Ca2CdPSb (Cmc21)

This crystal was modelled from Ca2CdAsSb (Cmc21; itself a constructed crystal) by replacing As by P.

How was it computed?
Structure relaxed by r2SCAN in the program VASP. Also run on that structure: the hybrid HSE06 (VASP). Relaxed separately: PBEsol (VASP) and the machine-learned potential PET-OMAD-S.

Computing times, on virtual CPUs of a shared Intel Xeon server
Method | k-points | One run
r2SCAN (VASP) | 6×6×4 | 3.8 min on 6 CPUs
PBEsol (VASP) | 6×6×4 | 2.2 min on 4 CPUs
SCAN+rVV10 (VASP) | 6×6×4 | 2.9 min on 16 CPUs
HSE06 (VASP) | 4×4×2 | 14 min on 16 CPUs
PET-OMAD-S | n/a | under 1 s on 1 CPU
One run is the wall time to compute the 10-atom cell from scratch, at fixed geometry with those k-points, plus any analysis of its bands, orbitals and charges, which differs between methods.

Spin-orbit coupling is left out of the properties listed below, though the crystal holds Sb. The formation energy's elemental references include orthorhombic P. Optical values are for the mean permittivity over polarisations, from direct transitions, broadened by 0.1 eV or more, and lack excitons, local fields and phonons. They have a k-mesh of their own (8×8×6), which can leave them a few per cent off. For HSE06 they come from the transitions of r2SCAN, all moved by the difference between the direct gaps, which can jump by a few tenths of an eV where that gap changes its k-point or its bands. The onset of absorption is not the band gap. In tests on known crystals, it was typically 23% too low in PBEsol and 8% too low in r2SCAN, but 9% too high with the hybrid HSE06. In tests on transparent crystals, the index at 589 nm was typically 11% too high in PBEsol and 6% too high in r2SCAN, and 3 or 4% off with the hybrid HSE06. In tests on known crystals, the index and extinction at 193 nm were typically 0.1 off, and at times 0.6. A method whose gap is too narrow can find absorption in a crystal that is really transparent at that wavelength.

What does the calculation predict?
Property | r2SCAN | HSE06 | PBEsol | PET-OMAD-S
Band gap (eV) | 1.13 | 1.40 | 0.75 | n/a
Formation energy (eV/atom) | −1.012 | n/a | −0.871 | −0.882
Volume per atom (Å³) | 27.08 | n/a | 26.00 | 25.84
Onset of strong absorption (10 per μm), in eV | 2.13 | 2.22 | 1.74 | n/a
Reflectance at 589 nm (%) | 35.4 | 33.6 | 43.2 | n/a
Refractive index at 589 nm | 3.88 | 3.72 | 4.55 | n/a
Extinction coefficient at 193 nm | 1.83 | 1.89 | 1.84 | n/a
Bulk modulus (GPa) | n/a | n/a | n/a | 45

In r2SCAN the valence edge is mainly Sb p.

What is known of its stability?
At 0 K, PET-OMAD-S finds no imaginary vibration in a supercell of 80 atoms.

Where are the atoms?
The crystal is orthorhombic (Cmc21). Its primitive cell in fractional coordinates:
a, b, c = 8.442, 8.442, 7.601 Å; α, β, γ = 90°, 90°, 150°
Ca 0.9599 0.0401 0.4988
Ca 0.0401 0.9599 0.9988
Ca 0.7831 0.2169 0.8902
Ca 0.2169 0.7831 0.3902
P 0.8225 0.1775 0.2655
P 0.1775 0.8225 0.7655
Cd 0.5986 0.4014 0.6716
Cd 0.4014 0.5986 0.1716
Sb 0.5735 0.4265 0.2921
Sb 0.4265 0.5735 0.7921